Relaxed structures from a DFT study of 2,2,6,6-tetramethyl-3,5-heptanedione (enol) adsorbed on amorphous Al2O3 with 7.2 OH per nm²

They can include metastable forms and reference structures, such as a clean host or a free molecule. Learned potentials proposed many of the starting structures, and made any amorphous part.

A slab (Al72C11H48O124), relaxed in r2SCAN+rVV10 with the first 104 atoms held:
255
Lattice="14.9465 0 0 -0.4733 14.8365 0 0 0 36" pbc="T T F"
H 10.179 3.767 5
H 2.469 11.185 5
H 1.038 0.044 5.199
H 8.275 7.462 5.199
H 3.041 3.541 5.731
H 10.277 10.959 5.731
O 0.355 0.411 5.761
O 10.582 3.503 5.829
O 7.592 7.829 5.761
O 2.872 10.921 5.829
H 12.92 3.476 6.071
H 5.21 10.895 6.071
O 3.419 3.941 6.52
O 10.655 11.36 6.52
H 5.532 0.909 6.611
H 12.769 8.327 6.611
O 12.959 4.206 6.703
H 6.51 6.627 6.696
O 5.249 11.624 6.703
H 13.746 14.045 6.696
O 0.907 3.279 6.923
O 9.609 5.759 6.856
O 8.144 10.697 6.923
O 1.899 13.177 6.856
O 2.869 1.349 7.008
O 5.553 1.782 7.013
O 10.105 8.767 7.008
O 12.79 9.2 7.013
O 9.796 0.95 7.106
Al 0.861 1.464 7.097
Al 9.611 2.621 7.104
O 7.967 3.343 7.13
Al 11.228 4.802 7.081
O 2.086 8.368 7.106
Al 8.097 8.883 7.097
Al 1.901 10.039 7.104
O 0.257 10.761 7.13
Al 3.518 12.22 7.081
O 6.423 5.827 7.281
O 13.659 13.245 7.281
Al 8.091 5.105 7.485
Al 0.382 12.523 7.485
Al 4.02 2.601 7.626
O 11.853 6.381 7.639
Al 11.257 10.019 7.626
O 4.143 13.8 7.639
O 14.057 1.818 7.656
O 6.348 9.236 7.656
Al 2.06 4.405 7.78
Al 10.14 7.227 7.85
Al 9.296 11.824 7.78
Al 2.43 14.646 7.85
Al 14.329 3.701 7.858
Al 6.62 11.12 7.858
O 3.364 5.818 8.201
O 10.601 13.236 8.201
Al 6.812 2.434 8.336
O 10.482 3.667 8.326
Al 14.049 9.853 8.336
O 2.772 11.086 8.326
Al 10.332 0.011 8.432
O 1.192 0.202 8.424
Al 2.622 7.429 8.432
O 8.428 7.62 8.424
O 5.396 3.583 8.509
O 0.506 5.039 8.528
Al 5.085 5.312 8.5
O 12.633 11.001 8.509
O 7.743 12.458 8.528
Al 12.322 12.73 8.5
O 2.82 3.28 8.972
O 10.057 10.698 8.972
Al 12.64 7.015 9.114
Al 4.93 14.433 9.114
O 6.635 0.832 9.174
Al 13.199 1.683 9.16
O 8.344 5.219 9.245
O 13.872 8.251 9.174
Al 5.489 9.102 9.16
O 0.634 12.637 9.245
O 11.574 0.961 9.329
O 3.864 8.38 9.329
O 13.266 3.426 9.36
O 5.556 10.844 9.36
O 3.74 0.205 9.503
O 10.977 7.623 9.503
O 8.234 2.634 9.619
O 0.524 10.053 9.619
Al 7.493 6.851 9.739
O 1.411 7.275 9.674
Al -0.216 14.27 9.739
O 8.648 14.694 9.674
Al 9.451 3.925 9.782
Al 1.741 11.344 9.782
O 5.783 6.028 9.955
O 13.02 13.446 9.955
O 13.334 5.786 10.122
O 5.624 13.205 10.122
Al 0.323 5.853 10.183
Al 7.559 13.271 10.183
O 14.385 0.993 10.252
O 6.675 8.411 10.252
Al 7.978 1.094 10.604
Al 0.268 8.512 10.604
Al 2.662 3.538 10.645
Al 9.891 10.975 10.644
Al 12.51 4.33 10.699
Al 4.812 11.745 10.717
O 3.006 11.9 10.943
O 10.704 4.462 10.954
Al 2.929 0.39 11.084
Al 11.044 0.917 11.082
Al 10.177 7.832 11.088
Al 3.338 8.339 11.078
O 1.127 4.365 11.196
O 8.62 6.929 11.214
O 8.358 11.803 11.202
O 0.897 14.352 11.211
O 4 4.328 11.506
O 11.241 11.757 11.502
O 9.546 1.702 11.569
O 2.833 2.079 11.575
O 0.143 6.918 11.62
O 1.842 9.122 11.569
O 4.655 9.458 11.649
O 10.057 9.52 11.578
O 7.384 14.34 11.616
O 6.604 1.69 11.741
O 12.357 2.039 11.669
Al 5.18 5.744 11.684
Al 12.421 13.17 11.686
O 13.887 9.12 11.783
Al 13.954 1.243 11.896
Al 6.245 8.654 11.899
O 3.717 6.913 12.052
O 10.955 14.335 12.06
O 11.384 7.204 12.179
O 3.626 14.541 12.201
O 6.632 4.755 12.329
O 13.89 12.196 12.332
O 12.694 4.528 12.511
O 6.226 7.059 12.527
O 5.021 11.949 12.525
O 13.459 14.49 12.53
Al 5.406 0.753 12.75
Al 7.811 6.279 12.708
Al 0.104 13.717 12.713
Al 6.63 3.089 12.824
Al 10.83 4.852 12.81
Al 12.662 8.216 12.784
Al 13.897 10.538 12.844
Al 3.215 12.382 12.805
Al 0.681 3.84 12.877
Al 7.892 11.285 12.885
O 14.48 2.512 12.964
O 6.79 9.917 12.962
Al 10.902 10.85 13.044
Al 3.668 3.427 13.05
Al 9.474 2.044 13.313
O 9.1 5.152 13.337
Al 0.339 6.887 13.325
Al 1.791 9.505 13.309
O 1.44 12.631 13.343
Al 7.552 14.282 13.318
Al 4.834 10.246 13.406
O 5.042 2.423 13.497
Al 12.55 2.786 13.462
O 10.788 3.17 13.541
O 12.303 9.882 13.504
O 3.087 10.646 13.52
H 1.043 11.715 13.637
H 8.678 4.247 13.654
O 8.06 2.908 13.796
O 2.054 3.11 13.792
O 0.108 5.207 13.804
O 0.384 10.377 13.81
O 9.282 10.552 13.782
O 1.299 0.055 13.936
O 9.485 0.321 13.871
O 3.946 5.081 13.912
Al 3.498 6.991 13.917
O 13.622 7.219 13.921
O 8.552 7.452 13.927
O 1.783 7.768 13.876
O 11.192 12.504 13.912
O 7.347 12.626 13.865
Al 10.726 14.394 13.926
O 5.915 14.675 13.893
Al 13.16 5.438 14.085
O 4.573 8.529 14.132
O 12.293 1.092 14.18
O 11.381 5.752 14.334
Al 5.508 12.926 14.436
O 3.694 13.177 14.418
Al 8.751 9.062 14.622
Al 1.524 1.638 14.67
O 13.107 3.795 14.942
H 3.976 5.042 14.885
Al 9.864 6.525 14.858
H 11.22 12.458 14.885
Al 2.125 13.91 14.859
O 5.394 11.097 14.959
H 12.516 1.002 15.115
H 4.842 8.454 15.055
H 13.914 3.409 15.342
O 10.263 8.309 15.337
H 6.217 10.692 15.325
O 2.983 0.832 15.427
O 3.589 6.703 15.686
O 10.81 14.12 15.701
O 0.341 2.219 15.803
O 7.572 9.594 15.788
H 3.737 1.158 15.919
H 5.998 1.306 15.888
H 10.876 8.624 15.999
H 1.153 12.251 16.148
H 8.222 0.091 16.153
H 2.964 7.156 16.25
O 1.39 13.174 16.245
O 5.845 13.307 16.226
H 10.1 14.466 16.241
O 9.19 5.856 16.291
H 4.499 11.467 16.323
H 9.393 4.951 16.524
H 7.371 9.006 16.518
H 0.129 1.669 16.559
C 6.037 1.486 16.964
H 6.615 2.399 17.127
O 3.871 11.3 17.084
C 8.16 0.186 17.235
C 5.467 13.883 17.287
H 5.032 1.663 17.362
H 8.709 1.082 17.531
C 6.705 0.308 17.7
H 8.169 14.151 17.685
H 1.215 10.931 17.805
C 3.701 12.23 17.974
C 4.399 13.426 18.074
H 2.44 9.787 18.364
C 1.851 10.658 18.648
H 1.319 13.406 18.64
H 4.144 14.025 18.932
C 2.736 11.828 19.081
C 6.679 0.567 19.208
H 7.315 1.426 19.432
H 1.204 10.38 19.481
C 1.847 13.003 19.505
H 5.679 0.805 19.573
H 6.585 14.547 19.768
H 4.252 10.54 19.99
H 2.415 13.803 19.981
H 1.119 12.645 20.235
C 3.606 11.374 20.271
H 4.232 12.188 20.639
H 2.956 11.044 21.084

A slab (Al72C11H48O124), relaxed in r2SCAN+rVV10 with the first 104 atoms held:
255
Lattice="14.9465 0 0 -0.4733 14.8365 0 0 0 36" pbc="T T F"
H 10.179 3.767 5
H 2.469 11.185 5
H 1.038 0.044 5.199
H 8.275 7.462 5.199
H 3.041 3.541 5.731
H 10.277 10.959 5.731
O 0.355 0.411 5.761
O 10.582 3.503 5.829
O 7.592 7.829 5.761
O 2.872 10.921 5.829
H 12.92 3.476 6.071
H 5.21 10.895 6.071
O 3.419 3.941 6.52
O 10.655 11.36 6.52
H 5.532 0.909 6.611
H 12.769 8.327 6.611
O 12.959 4.206 6.703
H 6.51 6.627 6.696
O 5.249 11.624 6.703
H 13.746 14.045 6.696
O 0.907 3.279 6.923
O 9.609 5.759 6.856
O 8.144 10.697 6.923
O 1.899 13.177 6.856
O 2.869 1.349 7.008
O 5.553 1.782 7.013
O 10.105 8.767 7.008
O 12.79 9.2 7.013
O 9.796 0.95 7.106
Al 0.861 1.464 7.097
Al 9.611 2.621 7.104
O 7.967 3.343 7.13
Al 11.228 4.802 7.081
O 2.086 8.368 7.106
Al 8.097 8.883 7.097
Al 1.901 10.039 7.104
O 0.257 10.761 7.13
Al 3.518 12.22 7.081
O 6.423 5.827 7.281
O 13.659 13.245 7.281
Al 8.091 5.105 7.485
Al 0.382 12.523 7.485
Al 4.02 2.601 7.626
O 11.853 6.381 7.639
Al 11.257 10.019 7.626
O 4.143 13.8 7.639
O 14.057 1.818 7.656
O 6.348 9.236 7.656
Al 2.06 4.405 7.78
Al 10.14 7.227 7.85
Al 9.296 11.824 7.78
Al 2.43 14.646 7.85
Al 14.329 3.701 7.858
Al 6.62 11.12 7.858
O 3.364 5.818 8.201
O 10.601 13.236 8.201
Al 6.812 2.434 8.336
O 10.482 3.667 8.326
Al 14.049 9.853 8.336
O 2.772 11.086 8.326
Al 10.332 0.011 8.432
O 1.192 0.202 8.424
Al 2.622 7.429 8.432
O 8.428 7.62 8.424
O 5.396 3.583 8.509
O 0.506 5.039 8.528
Al 5.085 5.312 8.5
O 12.633 11.001 8.509
O 7.743 12.458 8.528
Al 12.322 12.73 8.5
O 2.82 3.28 8.972
O 10.057 10.698 8.972
Al 12.64 7.015 9.114
Al 4.93 14.433 9.114
O 6.635 0.832 9.174
Al 13.199 1.683 9.16
O 8.344 5.219 9.245
O 13.872 8.251 9.174
Al 5.489 9.102 9.16
O 0.634 12.637 9.245
O 11.574 0.961 9.329
O 3.864 8.38 9.329
O 13.266 3.426 9.36
O 5.556 10.844 9.36
O 3.74 0.205 9.503
O 10.977 7.623 9.503
O 8.234 2.634 9.619
O 0.524 10.053 9.619
Al 7.493 6.851 9.739
O 1.411 7.275 9.674
Al -0.216 14.27 9.739
O 8.648 14.694 9.674
Al 9.451 3.925 9.782
Al 1.741 11.344 9.782
O 5.783 6.028 9.955
O 13.02 13.446 9.955
O 13.334 5.786 10.122
O 5.624 13.205 10.122
Al 0.323 5.853 10.183
Al 7.559 13.271 10.183
O 14.385 0.993 10.252
O 6.675 8.411 10.252
Al 7.978 1.094 10.604
Al 0.268 8.512 10.604
Al 2.659 3.557 10.64
Al 9.897 10.97 10.641
Al 12.511 4.325 10.702
Al 4.802 11.747 10.702
O 10.705 4.472 10.951
O 3 11.88 10.951
Al 2.944 0.414 11.09
Al 11.053 0.924 11.082
Al 10.177 7.826 11.086
Al 3.338 8.342 11.082
O 1.126 4.38 11.193
O 8.62 6.931 11.208
O 8.362 11.789 11.195
O 0.912 14.359 11.212
O 4.005 4.342 11.492
O 11.24 11.754 11.495
O 9.552 1.703 11.567
O 2.827 2.106 11.58
O 0.146 6.921 11.623
O 1.839 9.119 11.571
O 10.062 9.515 11.576
O 7.386 14.336 11.626
O 12.364 2.059 11.651
Al 5.184 5.751 11.686
O 4.652 9.465 11.663
Al 12.427 13.164 11.689
O 6.652 1.696 11.772
O 13.864 9.11 11.764
Al 13.952 1.242 11.898
Al 6.243 8.661 11.897
O 3.723 6.923 12.06
O 10.975 14.344 12.059
O 11.372 7.175 12.181
O 3.681 14.617 12.174
O 6.652 4.773 12.315
O 13.874 12.183 12.332
O 12.701 4.548 12.514
O 6.228 7.068 12.53
O 4.992 11.951 12.514
O 13.478 14.488 12.537
Al 7.818 6.294 12.703
Al 0.122 13.716 12.721
Al 5.434 0.788 12.782
Al 6.652 3.116 12.823
Al 10.842 4.891 12.805
Al 12.656 8.198 12.777
Al 13.88 10.522 12.835
Al 3.126 12.285 12.813
Al 0.683 3.849 12.874
Al 7.922 11.256 12.877
O 14.482 2.521 12.954
Al 3.674 3.423 13.031
O 6.776 9.927 12.966
Al 10.905 10.84 13.036
Al 9.493 2.061 13.31
Al 0.339 6.881 13.327
Al 1.772 9.475 13.315
O 1.398 12.568 13.307
Al 7.59 14.296 13.332
O 9.11 5.175 13.359
O 5.072 2.458 13.485
Al 12.559 2.809 13.451
O 10.802 3.19 13.517
O 12.29 9.858 13.501
Al 4.848 10.216 13.461
O 3.089 10.593 13.539
H 8.687 4.24 13.648
H 0.983 11.679 13.643
O 8.09 2.955 13.792
O 2.061 3.137 13.784
O 0.108 5.207 13.812
O 0.356 10.323 13.805
O 9.293 10.526 13.791
O 7.35 12.62 13.808
O 1.351 0.043 13.937
O 9.52 0.333 13.869
O 3.987 5.084 13.893
Al 3.507 6.98 13.925
O 13.622 7.219 13.92
O 8.555 7.466 13.917
O 1.793 7.749 13.881
O 11.191 12.491 13.892
Al 10.761 14.398 13.93
O 5.926 14.641 13.924
Al 13.159 5.443 14.103
Al 5.46 12.859 14.094
O 12.321 1.114 14.161
O 4.604 8.517 14.173
O 3.685 13.18 14.337
O 11.381 5.759 14.359
Al 1.566 1.646 14.657
Al 8.764 9.048 14.661
O 13.112 3.799 14.945
H 4.048 5.015 14.86
Al 9.829 6.486 14.864
O 5.403 11.215 14.944
H 11.264 12.438 14.862
Al 2.208 13.998 14.9
H 12.778 0.955 14.996
H 4.971 8.393 15.057
H 13.918 3.406 15.341
O 3.068 0.921 15.361
O 10.236 8.256 15.405
H 6.204 10.827 15.352
O 3.589 6.663 15.686
O 10.892 14.057 15.676
O 0.325 2.175 15.762
O 7.558 9.594 15.787
H 3.79 1.315 15.894
H 10.042 1.637 15.939
H 10.907 8.574 16.008
H 6.647 1.329 16.299
H 10.114 3.38 16.272
H 8.564 5.043 16.26
O 9.12 5.821 16.291
H 3.038 7.181 16.271
O 1.497 13.295 16.294
H 10.517 14.652 16.323
O 7.625 1.243 16.515
H 1.661 12.379 16.512
H 0.23 1.699 16.589
O 5.208 1.962 16.648
H 3.109 3.779 16.563
H 7.451 9.117 16.611
C 10.236 2.386 16.706
H 11.28 2.298 17.02
C 7.879 2.156 17.432
H 4.879 5.521 17.387
C 5.523 2.797 17.537
H 2.766 2.374 17.585
C 3.089 3.415 17.593
H 8.923 14.82 17.808
C 9.312 2.166 17.911
C 6.886 2.97 17.921
H 2.336 3.999 18.126
C 4.441 3.575 18.281
C 4.802 5.063 18.374
C 9.592 0.782 18.526
H 9.398 4.25 18.535
H 7.135 3.698 18.674
H 10.638 0.728 18.837
C 9.576 3.255 18.948
H 5.733 5.231 18.918
H 4.008 5.585 18.914
H 10.623 3.206 19.25
H 8.966 0.609 19.403
H 4.125 1.909 19.658
C 4.359 2.974 19.697
H 8.965 3.12 19.843
H 5.295 3.103 20.241
H 3.566 3.478 20.256

A slab (Al72H28O122), relaxed in r2SCAN+rVV10 with the first 104 atoms held:
222
Lattice="14.9465 0 0 -0.4733 14.8365 0 0 0 29" pbc="T T F"
H 10.179 3.767 5
H 2.469 11.185 5
H 1.038 0.044 5.199
H 8.275 7.462 5.199
H 3.041 3.541 5.731
H 10.277 10.959 5.731
O 0.355 0.411 5.761
O 10.582 3.503 5.829
O 7.592 7.829 5.761
O 2.872 10.921 5.829
H 12.92 3.476 6.071
H 5.21 10.895 6.071
O 3.419 3.941 6.52
O 10.655 11.36 6.52
H 5.532 0.909 6.611
H 12.769 8.327 6.611
O 12.959 4.206 6.703
H 6.51 6.627 6.696
O 5.249 11.624 6.703
H 13.746 14.045 6.696
O 0.907 3.279 6.923
O 9.609 5.759 6.856
O 8.144 10.697 6.923
O 1.899 13.177 6.856
O 2.869 1.349 7.008
O 5.553 1.782 7.013
O 10.105 8.767 7.008
O 12.79 9.2 7.013
O 9.796 0.95 7.106
Al 0.861 1.464 7.097
Al 9.611 2.621 7.104
O 7.967 3.343 7.13
Al 11.228 4.802 7.081
O 2.086 8.368 7.106
Al 8.097 8.883 7.097
Al 1.901 10.039 7.104
O 0.257 10.761 7.13
Al 3.518 12.22 7.081
O 6.423 5.827 7.281
O 13.659 13.245 7.281
Al 8.091 5.105 7.485
Al 0.382 12.523 7.485
Al 4.02 2.601 7.626
O 11.853 6.381 7.639
Al 11.257 10.019 7.626
O 4.143 13.8 7.639
O 14.057 1.818 7.656
O 6.348 9.236 7.656
Al 2.06 4.405 7.78
Al 10.14 7.227 7.85
Al 9.296 11.824 7.78
Al 2.43 14.646 7.85
Al 14.329 3.701 7.858
Al 6.62 11.12 7.858
O 3.364 5.818 8.201
O 10.601 13.236 8.201
Al 6.812 2.434 8.336
O 10.482 3.667 8.326
Al 14.049 9.853 8.336
O 2.772 11.086 8.326
Al 10.332 0.011 8.432
O 1.192 0.202 8.424
Al 2.622 7.429 8.432
O 8.428 7.62 8.424
O 5.396 3.583 8.509
O 0.506 5.039 8.528
Al 5.085 5.312 8.5
O 12.633 11.001 8.509
O 7.743 12.458 8.528
Al 12.322 12.73 8.5
O 2.82 3.28 8.972
O 10.057 10.698 8.972
Al 12.64 7.015 9.114
Al 4.93 14.433 9.114
O 6.635 0.832 9.174
Al 13.199 1.683 9.16
O 8.344 5.219 9.245
O 13.872 8.251 9.174
Al 5.489 9.102 9.16
O 0.634 12.637 9.245
O 11.574 0.961 9.329
O 3.864 8.38 9.329
O 13.266 3.426 9.36
O 5.556 10.844 9.36
O 3.74 0.205 9.503
O 10.977 7.623 9.503
O 8.234 2.634 9.619
O 0.524 10.053 9.619
Al 7.493 6.851 9.739
O 1.411 7.275 9.674
Al -0.216 14.27 9.739
O 8.648 14.694 9.674
Al 9.451 3.925 9.782
Al 1.741 11.344 9.782
O 5.783 6.028 9.955
O 13.02 13.446 9.955
O 13.334 5.786 10.122
O 5.624 13.205 10.122
Al 0.323 5.853 10.183
Al 7.559 13.271 10.183
O 14.385 0.993 10.252
O 6.675 8.411 10.252
Al 7.978 1.094 10.604
Al 0.268 8.512 10.604
Al 2.662 3.554 10.642
Al 9.898 10.972 10.643
Al 12.512 4.328 10.701
Al 4.802 11.747 10.701
O 10.707 4.464 10.953
O 2.997 11.883 10.953
Al 2.941 0.411 11.088
Al 11.051 0.921 11.084
Al 10.177 7.829 11.088
Al 3.341 8.339 11.083
O 1.126 4.376 11.192
O 8.62 6.932 11.21
O 8.362 11.794 11.192
O 0.911 14.351 11.21
O 4.004 4.338 11.501
O 11.24 11.757 11.503
O 9.551 1.701 11.569
O 2.819 2.1 11.577
O 0.146 6.92 11.621
O 1.841 9.119 11.569
O 10.054 9.517 11.576
O 7.383 14.338 11.621
O 12.363 2.047 11.663
Al 5.186 5.75 11.689
O 4.653 9.463 11.664
Al 12.424 13.169 11.688
O 6.639 1.695 11.77
O 13.876 9.114 11.771
Al 13.955 1.241 11.898
Al 6.246 8.659 11.898
O 3.725 6.921 12.064
O 10.963 14.34 12.065
O 11.38 7.191 12.178
O 3.671 14.609 12.178
O 6.646 4.77 12.323
O 13.883 12.188 12.323
O 12.702 4.534 12.512
O 6.232 7.069 12.533
O 4.993 11.952 12.512
O 13.471 14.487 12.532
Al 7.821 6.292 12.711
Al 0.113 13.711 12.711
Al 5.425 0.786 12.783
Al 6.649 3.111 12.832
Al 10.839 4.87 12.809
Al 12.66 8.206 12.783
Al 13.886 10.53 12.832
Al 3.13 12.289 12.809
Al 0.684 3.843 12.873
Al 7.921 11.259 12.873
O 14.489 2.51 12.963
Al 3.672 3.431 13.046
O 6.777 9.928 12.963
Al 10.908 10.851 13.048
Al 9.485 2.058 13.312
O 9.111 5.166 13.343
Al 0.34 6.879 13.325
Al 1.776 9.476 13.312
O 1.402 12.585 13.342
Al 7.579 14.296 13.326
O 5.063 2.452 13.498
Al 12.558 2.796 13.461
O 10.8 3.179 13.534
O 12.299 9.872 13.498
Al 4.847 10.213 13.46
O 3.089 10.598 13.534
H 8.69 4.255 13.658
H 0.982 11.675 13.658
O 8.08 2.933 13.798
O 2.057 3.123 13.788
O 0.11 5.204 13.806
O 0.371 10.351 13.798
O 9.292 10.539 13.789
O 7.347 12.62 13.806
O 1.334 0.049 13.922
O 9.499 0.335 13.88
O 3.967 5.083 13.906
Al 3.504 6.98 13.934
O 13.626 7.218 13.919
O 8.57 7.466 13.922
O 1.788 7.753 13.88
O 11.196 12.501 13.911
Al 10.742 14.4 13.935
O 5.918 14.635 13.919
Al 13.164 5.439 14.095
Al 5.456 12.856 14.095
O 12.314 1.1 14.173
O 4.596 8.518 14.175
O 11.389 5.757 14.342
O 3.68 13.175 14.343
Al 1.53 1.642 14.654
Al 8.766 9.058 14.656
O 13.113 3.796 14.943
H 4.012 5.031 14.879
Al 9.863 6.516 14.866
O 5.403 11.211 14.943
H 11.238 12.447 14.883
Al 2.156 13.938 14.865
H 12.659 0.975 15.066
H 4.915 8.405 15.079
H 6.205 10.822 15.349
O 3.031 0.883 15.371
H 13.915 3.408 15.351
O 10.264 8.296 15.377
O 3.59 6.67 15.692
O 10.832 14.093 15.692
O 0.33 2.187 15.786
O 7.57 9.605 15.789
H 3.605 1.17 16.081
H 10.829 8.577 16.096
O 9.168 5.856 16.288
H 3.014 7.146 16.287
O 1.458 13.284 16.288
H 10.281 14.595 16.291
H 9.289 4.937 16.516
H 1.588 12.368 16.527
H 0.189 1.682 16.588
H 7.408 9.082 16.576

The free adsorbate (C11H20O2), relaxed in r2SCAN+rVV10:
33
C11H20O2
C -0.359 -3.557 0.054
C 0.727 -2.476 0.154
C 1.992 -2.954 -0.572
C 1.049 -2.207 1.622
C 0.209 -1.246 -0.589
O -0.042 -1.379 -1.814
C 0.008 0.004 0.064
C -0.462 1.079 -0.663
O -0.722 0.952 -1.941
C -0.714 2.464 -0.111
C 0.205 3.442 -0.86
C -0.437 2.548 1.388
C -2.181 2.829 -0.385
H -1.274 -3.242 0.56
H -0.008 -4.477 0.526
H -0.596 -3.765 -0.989
H 2.783 -2.203 -0.516
H 1.779 -3.151 -1.622
H 2.359 -3.871 -0.107
H 0.164 -1.892 2.18
H 1.819 -1.441 1.732
H 1.422 -3.122 2.085
H 0.222 0.118 1.112
H -0.492 -0.047 -2.148
H 0.014 3.41 -1.932
H 0.025 4.458 -0.503
H 1.255 3.2 -0.688
H -0.641 3.563 1.735
H -1.074 1.867 1.954
H 0.606 2.321 1.618
H -2.378 3.841 -0.025
H -2.857 2.145 0.133
H -2.4 2.789 -1.45
